Relaxed structures: KBaTa2O6

One point defect at a time was put into KBaTa2O6: Ta vacancy; K interstitial; N interstitial. The perfect cell has 30 atoms. Its lattice was held, and the atoms relaxed.

A neutral Ta vacancy in KBaTa2O6 (Fm-3m), 30-atom cell, relaxed in r2SCAN:
{"group": "I-4m2", "cell": {"a": 5.717, "c": 24.253}, "sites": [["Ba", "2d", 0, 0.5, 0.75], ["Ba", "4f", 0, 0.5, 0.0756], ["K", "2c", 0, 0.5, 0.25], ["K", "4f", 0, 0.5, 0.5785], ["O", "4e", 0, 0, 0.0856], ["O", "4e", 0, 0, 0.2478], ["O", "4e", 0, 0, 0.41], ["O", "8g", 0.237, 0.237, 0], ["O", "16j", 0.2485, 0.249, 0.8315], ["Ta", "2a", 0, 0, 0], ["Ta", "4e", 0, 0, 0.1671], ["Ta", "4e", 0, 0, 0.3363]]}

A neutral Ta vacancy in KBaTa2O6 (Fm-3m), 30-atom cell, relaxed in PBEsol:
{"group": "I-4m2", "cell": {"a": 5.697, "c": 24.172}, "sites": [["Ba", "2a", 0, 0, 0], ["Ba", "4e", 0, 0, 0.325], ["K", "2b", 0, 0, 0.5], ["K", "4e", 0, 0, 0.1716], ["O", "4f", 0, 0.5, 0.0019], ["O", "4f", 0, 0.5, 0.1645], ["O", "4f", 0, 0.5, 0.6607], ["O", "8h", 0.238, 0.262, 0.25], ["O", "16j", 0.2484, 0.2508, 0.0814], ["Ta", "2c", 0, 0.5, 0.25], ["Ta", "4f", 0, 0.5, 0.0829], ["Ta", "4f", 0, 0.5, 0.5863]]}

A neutral K interstitial in KBaTa2O6 (Fm-3m), 30-atom cell, relaxed in r2SCAN:
{"group": "Fmm2", "cell": {"a": 8.084, "b": 24.253, "c": 8.084}, "sites": [["Ba", "4a", 0, 0, 0.1749], ["Ba", "8c", 0, 0.1684, 0.6747], ["K", "4a", 0, 0, 0.5359], ["K", "4a", 0, 0, 0.8147], ["K", "8c", 0, 0.1692, 0.1747], ["O", "8b", 0.25, 0.25, 0.1747], ["O", "8c", 0, 0.0884, 0.4043], ["O", "8c", 0, 0.0885, 0.9452], ["O", "8c", 0, 0.2499, 0.9247], ["O", "8d", 0.2498, 0, 0.4244], ["O", "16e", 0.2326, 0.0831, 0.6747], ["O", "16e", 0.25, 0.1677, 0.4247], ["Ta", "8b", 0.25, 0.25, 0.4247], ["Ta", "16e", 0.2499, 0.0867, 0.4247]]}

A neutral K interstitial in KBaTa2O6 (Fm-3m), 30-atom cell, relaxed in PBEsol:
{"group": "Fmm2", "cell": {"a": 8.057, "b": 24.172, "c": 8.057}, "sites": [["Ba", "4a", 0, 0, 0.1749], ["Ba", "8c", 0, 0.1683, 0.6746], ["K", "4a", 0, 0, 0.5354], ["K", "4a", 0, 0, 0.8146], ["K", "8c", 0, 0.1692, 0.1747], ["O", "8b", 0.25, 0.25, 0.1747], ["O", "8c", 0, 0.0883, 0.9457], ["O", "8c", 0, 0.0883, 0.4038], ["O", "8c", 0, 0.25, 0.4247], ["O", "8d", 0.2499, 0, 0.4246], ["O", "16e", 0.2323, 0.083, 0.6747], ["O", "16e", 0.25, 0.1677, 0.9247], ["Ta", "8b", 0.25, 0.25, 0.4247], ["Ta", "16e", 0.25, 0.0865, 0.4247]]}

A neutral N interstitial in KBaTa2O6 (Fm-3m), 30-atom cell, relaxed in r2SCAN:
31
Lattice="-4.0422 -4.0422 0 -4.0422 4.0422 0 4.0422 0 -12.1267" pbc="T T T"
O -1.972 -1.867 -12.115
Ba -0.037 0 -12.107
O -1.972 1.867 -12.115
O 2.176 0 -10.878
O 0.057 -2.042 -10.058
O 0.057 2.042 -10.058
Ta -1.954 -2.058 -10.029
O -1.946 0 -9.977
Ta -1.954 2.058 -10.029
N 2.019 0 -9.438
Ba -3.902 0 -7.966
O -1.947 -1.904 -7.947
K -0.029 0 -7.928
O -1.947 1.904 -7.947
O -3.972 -2.018 -5.963
Ta -1.95 -2.018 -5.989
O -5.999 0 -5.986
O -3.972 2.018 -5.963
Ta -1.95 2.018 -5.989
O -1.945 0 -5.891
O -1.958 -2.015 -3.966
K -3.979 0 -3.97
Ba 0.065 0 -3.97
O -1.958 2.015 -3.966
O -6.004 0 -2.059
O -3.985 -2.02 -1.973
O -3.985 2.02 -1.973
Ta -1.965 -2.022 -1.949
O -1.961 0 -1.929
Ta -1.965 2.022 -1.949
K -7.887 0 -0.032

A neutral N interstitial in KBaTa2O6 (Fm-3m), 30-atom cell, relaxed in PBEsol:
31
Lattice="-4.0286 -4.0286 0 -4.0286 4.0286 0 4.0286 0 -12.0859" pbc="T T T"
O -1.964 -1.855 -12.069
Ba -0.043 0 -12.072
O -1.964 1.855 -12.069
O 2.155 0 -10.838
Ta -1.947 -2.046 -9.996
O 0.059 -2.032 -10.026
Ta -1.947 2.046 -9.996
O 0.059 2.032 -10.026
O -1.941 0 -9.941
N 2.026 0 -9.402
O -1.941 -1.893 -7.926
Ba -3.885 0 -7.937
K -0.025 0 -7.906
O -1.941 1.893 -7.926
Ta -1.942 -2.011 -5.969
O -5.979 0 -5.967
Ta -1.942 2.011 -5.969
O -3.957 -2.011 -5.945
O -1.935 0 -5.868
O -3.957 2.011 -5.945
O -1.951 -2.008 -3.953
K -3.966 0 -3.958
Ba 0.065 0 -3.958
O -1.951 2.008 -3.953
O -5.987 0 -2.054
O -3.973 -2.014 -1.965
O -3.973 2.014 -1.965
Ta -1.96 -2.015 -1.944
O -1.956 0 -1.919
Ta -1.96 2.015 -1.944
K -7.865 0 -0.029
